Relaxed structures: HfSi3 on amorphous HfO2

The learned potential PET-MAD made the oxide and the electrode by melting and quenching. DFT then relaxed the atoms toward forces of 0.1 eV/Å.

A periodic stack of oxide and electrode (Hf61O84Si56), relaxed in r2SCAN:
201
Lattice="10.5 0 0 0 10.5 0 0 0 27.3399" pbc="T T T"
Hf 2.369 5.137 0.008
Hf 6.08 4.276 0.258
O 0.348 5.754 0.273
Hf 0.057 9.2 0.277
Hf 1.361 1.781 0.44
Hf 7.882 1.46 0.771
O 8.02 5.286 0.793
O 9.795 2.63 0.965
O 1.628 8.138 1.213
O 1.248 0.012 1.339
O 6.066 2.445 1.309
O 9.127 10.419 1.298
O 9.625 7.924 1.567
O 4.02 9.838 1.72
O 6.645 10.429 1.719
O 2.35 5.529 1.906
O 7.18 7.422 1.939
O 5.775 4.908 2.182
Hf 0.708 6.597 2.198
O 1.568 2.586 2.304
Hf 8.168 9.094 2.536
Hf 2.308 9.35 2.732
Hf 10.209 3.37 2.943
O 9.75 5.382 2.935
O 8.068 3.461 3.006
Hf 7.596 5.525 3.005
O 4.05 1.594 3.08
Hf 5.481 3.137 3.19
Hf 5.295 10.454 3.293
O 1.3 7.786 3.855
O 1.641 0.312 3.961
O 6.446 1.513 4.024
O 9.594 1.817 3.993
O 3.937 9.058 4.097
O 6.727 9.215 4.15
O 9.377 9.307 4.18
Hf 2.48 2.266 4.255
O 1.121 3.88 4.437
O 3.991 3.64 4.56
O 6.532 4.218 4.669
O 7.928 6.543 4.724
Hf 7.88 2.514 5.074
Hf 0.021 0.43 5.218
O 4.97 6.218 5.518
Hf 4.61 8.099 5.745
Hf 0.818 7.766 5.832
Hf 8.007 9.172 5.77
O 9.165 3.905 5.899
O 8.507 0.601 6.025
O 1.052 1.934 5.983
Hf 4.985 4.382 6.171
O 0.277 5.865 6.31
Hf 0.769 3.888 6.449
Hf 8.68 5.861 6.402
Si 4.026 0.872 6.518
O 2.715 7.663 6.513
O 0.661 9.577 6.459
O 6.502 2.774 6.612
O 9.242 7.812 6.61
O 6.348 8.618 6.758
O 2.724 3.919 6.947
Si 5.765 1.912 7.867
Si 3.386 7.977 8.179
Hf 5.417 9.768 8.235
Si 2.747 0.286 8.34
Hf 3.373 3.146 8.712
Si 7.269 5.175 8.73
Si 4.257 5.774 8.743
Si 9.755 4.354 9.383
Si 1.527 8.737 9.385
Si 6.099 3.346 9.756
Si 0.56 6.669 9.932
Si 3.963 0.781 10.201
Si 8.395 2.608 10.248
Si 7.734 8.886 10.25
Si 9.073 0.334 10.262
Si 1.301 3.345 10.396
Si 2.486 5.381 10.36
Hf 1.232 0.675 10.515
Si 5.764 6.32 10.47
Si 5.123 8.661 10.588
Hf 8.476 6.411 10.805
Hf 6.418 0.682 10.994
Si 2.857 9.048 11.382
Si 3.865 6.081 12.176
Si 0.402 7.242 12.217
Hf 10.07 4.144 12.271
Si 8.684 1.688 12.471
Hf 9.07 9.456 12.702
Hf 3.283 1.186 12.792
Si 5.856 2.873 12.829
Si 7.489 4.648 12.766
Hf 6.386 7.441 12.785
Si 1.14 9.641 12.84
Si 4.864 9.619 12.822
Si 3.724 3.8 12.956
Si 0.528 1.537 13.213
Si 8.977 6.703 13.472
Hf 2.955 7.927 13.963
Hf 6.619 0.694 14.116
Si 1.117 5.731 14.064
Si 3.435 5.401 14.63
Si 6.823 5.631 14.794
Hf 1.797 3.19 14.923
Si 5.456 8.907 15.023
Si 8.848 0.072 15.337
Si 3.421 0.984 15.493
Hf 5.066 3.216 15.529
Hf 1.043 10.28 15.47
Hf 9.478 5.016 15.625
Hf 8.052 7.988 15.585
Si 7.83 2.455 15.906
Si 0.391 7.388 15.955
Si 10.194 2.092 16.269
Hf 4.911 6.708 16.407
Si 5.556 0.532 16.476
Si 2.573 8.129 16.681
Si 7.156 4.638 16.847
Si 3.097 4.716 16.908
Si 2.86 2.473 17.463
Si 0.823 3.767 17.624
Si 8.125 9.842 17.692
Si 8.656 6.387 17.937
Si 6.824 7.914 17.947
Si 10.188 8.788 17.932
Hf 3.559 10.478 18.031
Si 7.769 1.627 18.129
Si 0.957 0.242 18.193
Hf 0.791 6.3 18.524
Si 5.4 1.967 18.656
Si 5.453 4.435 18.677
Si 10.082 2.075 18.79
Si 3.548 5.911 18.86
Si 4.657 8.044 18.993
Si 2.029 8.593 19.194
O 6.59 4.884 19.878
Hf 7.168 6.911 20.473
O 0.412 6.326 20.624
O 5.231 7.595 20.678
O 1.796 8.752 20.902
O 8.387 8.403 21.026
O 2.494 2.043 21.106
O 9.196 4.126 21.295
Hf 1.713 0.286 21.43
O 7.295 1.683 21.439
O 10.189 10.263 21.449
Hf 7.285 3.727 21.478
Hf 10.337 8.1 21.515
O 5.11 3.189 21.841
O 6.266 9.808 21.828
O 3.756 10.277 21.916
Hf 0.158 5.019 22.235
O 2.391 5.222 22.184
O 6.891 5.84 22.219
Hf 8.259 10.464 22.166
Hf 5.377 1.157 22.267
Hf 4.705 8.627 22.394
Hf 3.124 3.325 22.453
O 9.439 6.604 22.756
O 0.958 3.206 23.038
O 0.6 8.455 23.385
O 1.564 0.477 23.452
O 7.557 3.747 23.489
O 9.153 1.289 23.556
O 4.042 1.818 23.725
O 8.567 9.123 23.744
O 6.758 0.792 23.819
O 3.133 8.064 23.784
Hf 2.655 6.002 24.047
O 4.862 6.277 23.994
Hf 6.732 5.544 24.189
O 5.423 9.106 24.199
O 0.696 5.839 24.318
Hf 0.28 1.879 24.356
O 3.16 4.093 24.483
Hf 9.733 7.435 24.634
Hf 1.857 9.424 24.739
Hf 7.59 2.34 24.963
O 7.003 7.416 25.021
Hf 7.225 9.615 25.146
O 9.524 3.132 25.274
O 5.929 3.836 25.335
Hf 4.2 2.688 25.576
Hf 4.769 7.667 25.58
O 8.661 5.78 25.667
O 0.712 8.282 25.888
O 0.739 0.546 26.032
O 5.639 1.288 26.109
O 3.073 6.504 26.064
O 3.478 9.337 26.089
O 8.097 0.688 26.25
O 8.783 8.54 26.387
O 1.238 3.534 26.683
O 5.783 6.205 26.825
O 6.014 8.918 26.805
O 7.72 3.169 26.907
Hf 9.588 4.327 26.884
O 3.206 1.463 26.976
O 4.061 3.984 27.248
Hf 7.565 7.089 27.219
Hf 4.635 10.457 27.266

A periodic stack of oxide and electrode (Hf61O84Si56), relaxed in r2SCAN:
201
Lattice="10.5 0 0 0 10.5 0 0 0 27.3353" pbc="T T T"
O 3.995 3.848 0.071
O 9.885 0.182 0.183
O 1.839 5.949 0.2
Hf 3.108 1.979 0.313
O 8.741 3.455 0.418
O 4.64 8.65 0.459
Hf 6.077 7.127 0.564
Hf 6.764 2.947 0.673
O 1.666 8.572 0.68
Hf 5.623 10.384 0.734
O 9.839 5.679 1.06
O 4.247 6.329 1.095
O 7.237 8.97 1.126
O 4.953 1.835 1.426
Hf 0.09 3.744 1.53
O 2.514 0.578 1.749
Hf 0.919 6.891 1.765
Hf 0.427 10.125 1.822
O 2.261 3.242 1.895
O 9.983 8.232 2.035
Hf 3.946 4.608 2.125
O 0.068 1.833 2.337
O 5.929 4.203 2.273
O 7.038 6.67 2.328
O 7.31 1.966 2.424
O 5.353 10.19 2.73
O 9.06 10.241 2.879
O 0.936 5.197 2.958
Hf 8.179 8.308 2.989
O 2.284 7.784 3.093
Hf 3.585 9.422 3.416
Hf 2.169 1.892 3.51
O 9.088 3.776 3.525
Hf 5.615 1.77 3.588
Hf 8.861 1.566 3.687
Hf 7.356 5.045 3.676
O 3.94 3.093 3.757
O 1.238 10.441 3.753
O 3.696 5.557 3.901
O 8.906 6.479 4.125
O 3.787 0.735 4.391
O 4.664 8.094 4.436
O 0.992 2.872 4.724
O 6.343 3.467 4.671
O 7.071 0.928 4.771
Hf 0.195 4.641 4.778
O 7.666 8.628 4.926
Hf 2.635 7.107 5.03
O 6.308 5.879 5.157
O 0.545 7.808 5.288
O 9.534 0.731 5.384
Hf 4.668 4.424 5.351
O 2.744 9.207 5.373
Hf 0.629 9.895 5.684
O 1.704 5.475 5.858
Hf 9.197 7.242 6.093
Hf 5.714 7.631 6.149
O 4.252 2.326 6.317
O 9.464 5.108 6.33
O 4.121 6.254 6.335
Hf 7.806 10.328 6.338
Hf 3.68 0.266 6.525
O 1.755 0.631 6.729
O 5.677 9.739 6.716
O 9.504 9.199 6.775
O 7.48 7.511 7.19
Si 3.745 3.156 7.693
Hf 2.557 5.66 7.851
Si 8.212 1.986 8.149
Si 2.954 8.288 8.113
Hf 9.611 4.357 8.296
Si 1.559 3.222 8.583
Si 7.14 4.738 8.938
Si 0.071 6.738 8.994
Hf 5.162 9.586 9.069
Si 4.878 4.473 9.177
Si 4.773 6.964 9.218
Si 6.192 1.515 9.281
Hf 7.741 7.407 9.283
Hf 0.02 1.058 9.534
Si 7.9 10.277 9.487
Si 2.313 10.11 9.577
Si 9.998 8.83 9.967
Hf 3.79 2.064 10.128
Si 2.081 4.755 10.505
Hf 2.467 7.455 10.675
Hf 7.929 2.867 10.807
Si 0.118 3.375 10.776
Si 7.405 5.616 11.136
Si 3.723 9.958 11.52
Si 1.602 1.46 11.565
Hf 10.041 5.859 11.591
Si 9.054 0.501 11.736
Hf 5.681 7.783 11.694
Si 8.338 8.609 11.826
Hf 6.306 0.248 11.944
Si 3.499 3.866 12.211
Hf 0.775 9.517 12.209
Si 5.75 2.79 12.642
Si 3.775 6.129 12.734
Si 9.79 3.532 13.027
Si 1.468 6.931 13.255
Si 8.01 1.947 13.398
Hf 3.306 1.478 13.492
Hf 7.488 4.711 13.623
Si 9.435 7.536 13.691
Hf 3.423 8.711 13.884
Si 1.101 2.786 14.212
Si 5.592 6.794 14.208
Si 6.247 9.137 14.247
Hf 8.885 10.124 14.35
Si 1.16 10.452 14.684
Si 1.026 5.122 14.834
Si 3.544 3.607 15.109
Hf 6.108 2.21 15.354
Si 9.275 5.83 15.375
Si 4.569 10.493 15.363
Si 5.657 4.827 15.621
Hf 3.323 6.196 15.614
Si 8.719 3.304 15.698
Hf 0.702 8.027 15.739
Si 10.37 1.528 15.946
Si 7.447 8.89 16.377
Si 3.333 8.726 16.574
Si 8.178 0.774 16.763
Si 8.108 6.775 17.208
Si 2.793 4.066 17.356
Si 4.695 0.937 17.561
Si 5.274 3.416 17.782
Si 5.926 5.828 17.755
Si 1.851 6.286 17.808
Si 1.025 2.51 17.858
Si 9.509 3.843 17.971
Si 1.565 9.151 18.121
Si 7.47 2.617 18.315
Si 6.176 9.695 18.259
Si 10.055 6.102 18.392
Si 4.633 7.787 18.372
Si 2.53 0.721 18.581
Si 8.085 0.461 19.12
Si 2.614 7.597 19.641
O 10.167 6.435 20.045
O 2.759 1.022 20.255
O 7.179 4.717 20.455
O 7.538 8.132 20.835
Hf 1.288 2.435 20.888
Hf 8.215 6.33 20.917
O 1.792 4.314 21.139
O 5.523 10.297 21.285
O 10.091 2.162 21.673
Hf 1.151 6.202 21.669
O 4.689 3.006 21.797
Hf 4.108 0.94 21.894
Hf 6.384 4.132 22.149
Hf 7.011 9.378 22.242
O 9.664 5.918 22.36
O 9.114 10.049 22.41
O 3.114 6.11 22.479
O 2.354 2.141 22.617
O 7.008 6.036 22.589
O 7.987 3.3 22.943
O 3.071 9.828 22.857
Hf 3.159 4.064 22.971
O 1.131 7.817 23.034
Hf 8.962 1.426 23.165
O 7.008 0.791 23.284
O 5.388 8.144 23.303
Hf 3.316 7.87 23.503
O 1.148 4.745 23.652
O 5.091 4.712 23.734
Hf 9.453 4.574 23.836
O 8.104 8.278 23.824
Hf 10.151 8.964 23.827
O 4.537 1.137 23.967
O 0.651 0.232 24.315
Hf 6.726 7.002 24.405
O 9.94 2.721 24.539
Hf 2.86 0.286 24.71
O 7.79 5.244 24.893
O 3.15 3.696 25.017
O 8.679 0.546 25.195
Hf 6.233 0.951 25.179
O 2.734 6.501 25.193
O 3.125 8.936 25.32
O 10.156 5.351 25.609
Hf 1.614 4.889 25.715
O 9.939 8.589 25.722
Hf 5.035 4.524 25.754
O 6.468 9.543 25.83
O 6.205 2.901 25.875
O 5.263 6.634 25.898
Hf 10.461 1.419 25.981
O 1.895 1.028 26.335
O 4.393 0.75 26.493
O 7.769 7.295 26.608
Hf 8.371 9.437 26.605
Hf 8.568 5.422 26.846
O 0.875 3.221 27.009
Hf 3.087 7.591 26.95
O 7.098 1 27.256
O 6.589 5 27.313

A periodic stack of oxide and electrode (Hf61O84Si56), relaxed in r2SCAN:
201
Lattice="10.5 0 0 0 10.5 0 0 0 27.1584" pbc="T T T"
Hf 0.896 4.349 0.034
O 5.392 4.079 0.102
O 0.598 9.478 0.143
O 4.597 9.777 0.086
O 9.401 0.952 0.639
Hf 4.604 6 0.629
Hf 1.097 0.828 0.694
O 2.912 7.711 0.66
O 9.187 7.748 0.657
O 7.277 9.577 0.668
Hf 7.734 4.126 0.8
O 6.945 5.922 0.761
O 5.538 1.716 1.243
Hf 3.793 3.134 1.202
Hf 0.803 7.694 1.195
Hf 7.33 7.794 1.592
O 9.744 3.734 1.749
O 1.805 3.575 1.789
O 5.288 7.6 1.757
Hf 4.029 9.193 2.033
O 2.23 10.063 2.001
O 4.291 4.927 2.291
Hf 9.24 1.824 2.546
O 0.437 6.18 2.53
O 7.503 3.183 2.621
O 0.607 1.168 2.656
O 10.409 8.71 2.834
O 7.791 0.666 3.225
O 4.077 2.571 3.15
Hf 5.979 1.799 3.255
O 4.949 10.452 3.272
O 7.269 8.576 3.371
Hf 0.775 4.283 3.485
O 7.74 6.058 3.485
O 3.243 8.641 3.889
Hf 1.182 9.989 3.885
O 2.3 5.586 4.151
Hf 9.961 7.211 4.224
O 9.675 2.849 4.348
Hf 3.96 4.338 4.261
O 6.029 3.56 4.574
Hf 8.073 4.288 4.595
O 2.062 3.239 4.692
O 9.923 5.273 4.793
O 4.738 6.296 4.804
Hf 6.606 7.135 4.835
O 9.914 0.209 4.912
Hf 7.849 9.944 4.926
O 2.469 0.481 5.098
O 1.004 8.104 5.082
O 6.222 0.964 5.169
Hf 2.845 7.159 5.277
Hf 4.429 10.088 5.314
O 8.577 8.058 5.379
O 6.081 8.923 5.595
O 7.242 5.655 6.135
O 7.925 3.019 6.209
O 4.147 3.554 6.214
Hf 9.535 1.776 6.279
Hf 2.636 2.139 6.298
Hf 5.871 2.504 6.515
O 3.523 8.661 6.486
O 4.362 1.075 6.72
O 8.197 0.344 6.84
O 0.813 2.065 7.113
Si 1.917 5.591 7.654
Si 6.7 5.914 7.75
Si 4.376 5.607 8.129
Hf 3.006 8.059 8.348
Si 7.279 8.055 8.674
Hf 7.664 0.205 8.848
Si 2.072 10.284 9.143
Si 9.075 2.756 9.221
Hf 1.212 2.306 9.266
Si 6.238 2.465 9.266
Si 0.572 6.723 9.264
Si 5.194 9.495 9.283
Si 7.737 4.618 9.394
Si 3.825 2.615 9.655
Si 10.212 0.156 9.927
Si 4.957 7.013 9.868
Si 8.729 6.703 10.238
Hf 2.714 5.157 10.279
Si 0.889 8.674 10.552
Si 2.706 1.026 11.127
Si 10.47 3.635 11.172
Hf 5.459 0.907 11.416
Hf 6.766 8.347 11.374
Hf 3.529 8.731 11.362
Si 8.26 0.199 11.526
Hf 7.787 2.882 11.594
Si 0.308 6.018 11.553
Si 7.135 5.595 11.728
Si 4.293 3.446 11.929
Si 4.812 5.956 12.059
Hf 0.15 1.288 12.487
Si 2.519 6.301 12.704
Si 8.941 8.734 12.761
Hf 1.03 8.391 13.283
Si 2.627 2.217 13.365
Si 5.3 9.495 13.403
Si 2.939 10.329 13.391
Si 5.919 2.74 13.641
Si 7.478 4.572 13.887
Si 9.199 2.971 14.047
Hf 7.512 0.461 14.184
Hf 6.763 7.186 14.204
Hf 3.888 4.459 14.391
Si 9.447 7.051 14.57
Si 10.407 0.03 14.939
Si 2.067 6.362 15.022
Hf 4.385 0.919 15.362
Hf 1.097 2.825 15.496
Si 2.937 9.013 15.49
Si 4.472 6.92 15.738
Si 8.468 8.867 15.833
Si 6.068 9.144 15.873
Si 9.098 1.752 16.071
Si 0.196 5.426 16.131
Hf 0.586 8.308 16.446
Si 6.722 1.72 16.459
Si 1.684 0.378 16.599
Si 6.55 5.892 16.597
Si 3.608 3.171 16.774
Si 6.631 3.796 17.591
Si 3.069 7.705 17.59
Si 4.318 9.788 17.575
Si 1.658 4.18 17.905
Si 10.376 2.493 18.037
Hf 4.293 5.299 18.158
Si 8.114 0.559 18.289
Si 0.301 6.397 18.327
Si 6.444 9.143 18.382
Si 0.397 0.194 18.692
Hf 5.044 1.687 18.663
Hf 8.98 8.624 18.75
Si 6.602 6.815 18.833
Si 8.618 3.838 18.904
Si 8.813 6.038 19.588
Si 7.59 2.088 19.94
O 1.401 0.394 20.122
O 3.827 5.243 20.219
O 4.083 1.822 20.501
Hf 1.837 5.323 20.459
O 1.673 7.328 20.586
O 9.157 8.778 20.856
Hf 0.863 9.019 21.065
O 1.453 3.298 21.256
Hf 5.295 6.012 21.41
O 4.862 7.997 21.528
Hf 2.348 1.528 21.583
O 7.942 1.712 21.575
O 6.151 4.054 21.702
Hf 5.738 2.034 21.94
O 9.602 4.823 22.074
Hf 8.281 10.134 22.098
O 6.138 10.495 22.065
Hf 9.084 6.979 22.224
O 2.391 9.825 22.263
O 7.099 6.26 22.41
Hf 4.459 9.53 22.596
O 10.214 10.368 22.623
O 1.991 5.346 22.665
O 0.29 7.906 22.744
O 4.002 1.286 22.983
Hf 7.803 4.297 23.083
Hf 0.594 3.862 23.158
O 7.799 8.527 23.163
O 4.594 6.071 23.309
O 1.6 2.053 23.513
O 6.67 2.626 23.723
O 9.317 3.085 24.018
O 8.952 6.024 24.064
Hf 0.767 9.362 24.174
Hf 6.373 7.144 24.281
Hf 2.912 5.667 24.444
O 5.019 8.814 24.36
O 3.828 3.676 24.712
O 6.724 5.061 24.731
O 2.237 7.6 24.754
Hf 3.039 1.714 24.951
O 1.212 4.556 24.987
O 2.556 10.198 25.08
O 10.264 0.316 25.27
Hf 5.714 3.417 25.316
O 9.973 8.284 25.256
O 5.001 1.453 25.52
O 7.789 0.354 25.599
Hf 9.194 1.997 25.678
O 4.649 6.753 25.834
Hf 9.175 6.51 25.947
O 7.466 7.66 25.857
Hf 3.586 8.553 25.906
O 0.499 2.464 26.542
O 7.367 2.613 26.601
O 9.175 4.537 26.583
Hf 9.05 9.559 26.586
Hf 6.179 0.565 26.899
O 0.549 6.336 26.901
O 2.841 1.752 27.103
O 2.941 4.856 27.093

A periodic stack of oxide and electrode (Hf61O84Si56), relaxed in r2SCAN:
201
Lattice="10.5 0 0 0 10.5 0 0 0 27.3134" pbc="T T T"
Hf 5.605 1.872 0.016
Hf 8.323 4.809 0.037
Hf 8.725 9.235 0.054
Hf 5.664 6.877 0.319
O 1.947 0.326 0.627
O 6.945 8.625 0.728
O 4.473 0.344 0.807
O 9.811 7.686 0.912
O 1.847 8.123 1.046
O 1.601 5.49 1.063
O 7.06 0.983 1.195
O 7.105 5.773 1.371
O 4.366 8.203 1.422
O 5.201 3.14 1.45
O 4.188 5.614 1.506
O 9.539 4.897 1.626
O 0.013 2.272 1.67
O 2.643 3.03 1.686
O 9.483 10.061 1.739
Hf 5.945 9.839 2.22
Hf 2.779 0.952 2.4
Hf 8.652 1.512 2.41
Hf 0.771 4.082 2.378
Hf 2.89 6.932 2.372
Hf 10.446 8.47 2.691
O 7.806 3.235 2.828
Hf 4.472 4.078 2.95
O 1.471 9.994 3.087
Hf 8.048 5.211 3.216
O 4.295 10.49 3.311
O 7.487 0.176 3.477
O 1.135 6.981 3.455
O 8.973 7.196 3.477
O 2.492 4.763 3.551
O 5.917 5.215 3.745
O 6.011 8.531 3.661
O 9.979 4.189 4.056
O 2.09 1.8 4.213
O 3.515 7.332 4.242
O 9.74 1.374 4.351
O 4.712 2.742 4.533
O 9.945 9.287 4.73
Hf 1.171 0.042 5.01
Hf 4.639 8.98 5.046
Hf 1.918 6.077 5.245
Hf 8.163 0.12 5.29
O 7.812 5.793 5.291
Hf 9.016 7.409 5.487
Hf 2.932 3.085 5.639
O 6.067 0.123 5.723
Hf 9.926 2.978 5.668
O 3.774 4.952 5.746
Hf 5.718 5.733 5.721
O 2.777 9.736 5.657
O 1.221 4.087 5.931
O 7.979 2.06 5.965
O 0.191 6.708 6.025
Hf 5.857 2.075 6.167
O 5.429 7.591 6.231
O 8.117 8.97 6.545
O 0.66 1.38 6.594
O 6.192 4.042 6.751
O 3.962 2.091 7.009
Si 2.682 7.017 7.707
Si 1.17 1.259 8.33
Hf 7.667 9.184 8.537
Hf 6.757 3.958 8.712
Si 9.329 4.341 8.747
Si 6.787 1.37 8.939
Si 1.013 3.51 8.95
Si 7.116 6.618 9.023
Hf 3.857 1.829 9.132
Si 5.067 9.921 9.062
Si 2.524 5.337 9.276
Si 10.169 9.491 9.397
Si 1.235 7.619 9.543
Si 3.679 8.049 9.516
Hf 9.45 1.593 9.878
Si 4.379 4.192 10.115
Si 9.058 7.458 10.2
Hf 2.016 10.092 10.66
Si 1.749 2.317 10.878
Si 6.116 5.516 10.944
Si 7.328 0.143 10.97
Si 8.468 3.903 11.03
Hf 0.142 5.424 10.952
Hf 6.051 8.205 11.078
Si 4.821 0.324 11.239
Hf 6.171 2.659 11.645
Hf 3.234 6.472 11.715
Hf 9.387 9.381 12.114
Si 1.086 7.926 12.288
Si 0.583 0.927 12.429
Si 1.952 4.12 12.368
Si 8.646 1.67 12.457
Si 4.04 9.133 12.691
Si 4.372 4.26 12.869
Hf 3.29 1.567 13.192
Si 9.521 6.857 13.274
Hf 7.429 5.054 13.409
Si 7.316 7.769 13.412
Si 10.283 4.263 13.541
Hf 6.651 10.467 13.499
Si 2.011 6.809 14.261
Si 6.26 2.59 14.501
Si 0.953 1.962 14.59
Si 5.022 5.725 14.617
Si 0.349 8.509 14.749
Hf 2.394 4.284 14.93
Si 4.321 10.023 14.904
Si 8.982 10.241 14.926
Hf 8.867 2.484 15.062
Si 1.948 10.403 15.162
Si 3.856 7.695 15.288
Si 7.118 8.726 15.674
Si 4.252 2.382 15.781
Hf 10.21 5.837 15.756
Si 7.391 4.858 16.038
Hf 6.403 0.617 16.597
Si 0.763 3.273 16.771
Si 2.031 5.967 17.134
Si 8.336 7.287 17.145
Si 8.891 9.776 17.229
Si 3.806 4.325 17.318
Si 2.317 10.113 17.417
Si 9.11 3.813 17.454
Si 3.257 7.971 17.563
Si 4.135 1.2 17.982
Si 6.032 4.63 17.967
Si 8.404 1.612 18.215
Hf 0.306 7.934 18.24
Si 0.304 0.151 18.393
Si 0.249 5.199 18.549
Si 5.289 8.672 18.508
Si 6.757 6.795 18.819
Si 6.218 2.313 18.954
Si 2.858 3.016 19.061
Hf 0.191 2.673 19.488
O 0.259 7.851 20.271
O 3.568 3.334 20.679
O 2.844 9.787 20.855
O 1.04 1.404 21.02
Hf 0.841 9.662 20.971
O 4.946 0.578 21.131
Hf 4.747 9.046 21.199
O 8.862 5.729 21.324
Hf 3.078 1.369 21.425
O 9.991 3.373 21.354
O 5.072 6.856 21.53
O 6.818 8.87 21.503
Hf 7.171 6.889 21.551
O 6.203 4.146 21.656
Hf 4.079 5.093 21.819
O 2.167 5.734 21.759
O 9.714 10.378 21.83
O 8.019 2.008 21.949
Hf 0.355 6.517 21.901
Hf 6.03 2.033 22.121
Hf 8.202 4.068 22.294
Hf 10.23 1.808 22.648
O 1.144 8.325 22.696
O 8.832 7.816 22.758
Hf 8.115 9.763 22.912
O 2.031 0.532 23.056
O 4.042 2.139 23.071
O 6.368 0.267 23.252
O 4.128 8.964 23.349
O 7.283 5.69 23.547
O 1.264 2.946 23.718
O 4.379 4.954 23.711
O 10.31 5.848 23.757
O 9.231 3.344 23.942
O 6.672 2.997 24.023
O 9.054 0.725 24.057
Hf 2.258 9.315 24.076
O 7.357 8.699 24.644
Hf 2.76 1.877 24.739
Hf 8.641 6.969 24.661
Hf 5.539 9.704 24.805
Hf 5.912 4.691 24.892
Hf 0.369 4.242 25.045
Hf 8.139 1.998 25.294
O 3.691 0.034 25.408
O 1.233 0.575 25.371
O 6.493 0.754 25.827
O 9.768 8.25 25.816
O 2.047 8.325 25.839
O 1.849 5.477 25.887
O 4.189 2.851 26.046
O 7.178 6.161 26.087
O 9.708 5.708 26.173
O 1.686 2.991 26.305
O 4.923 8.354 26.257
O 9.617 3.126 26.392
O 4.72 5.443 26.437
O 6.997 3.42 26.564
O 9.158 0.626 26.683
Hf 0.779 7.05 26.866
Hf 0.485 1.433 27.036
Hf 3.107 4.385 27.178
Hf 3.288 9.302 27.24
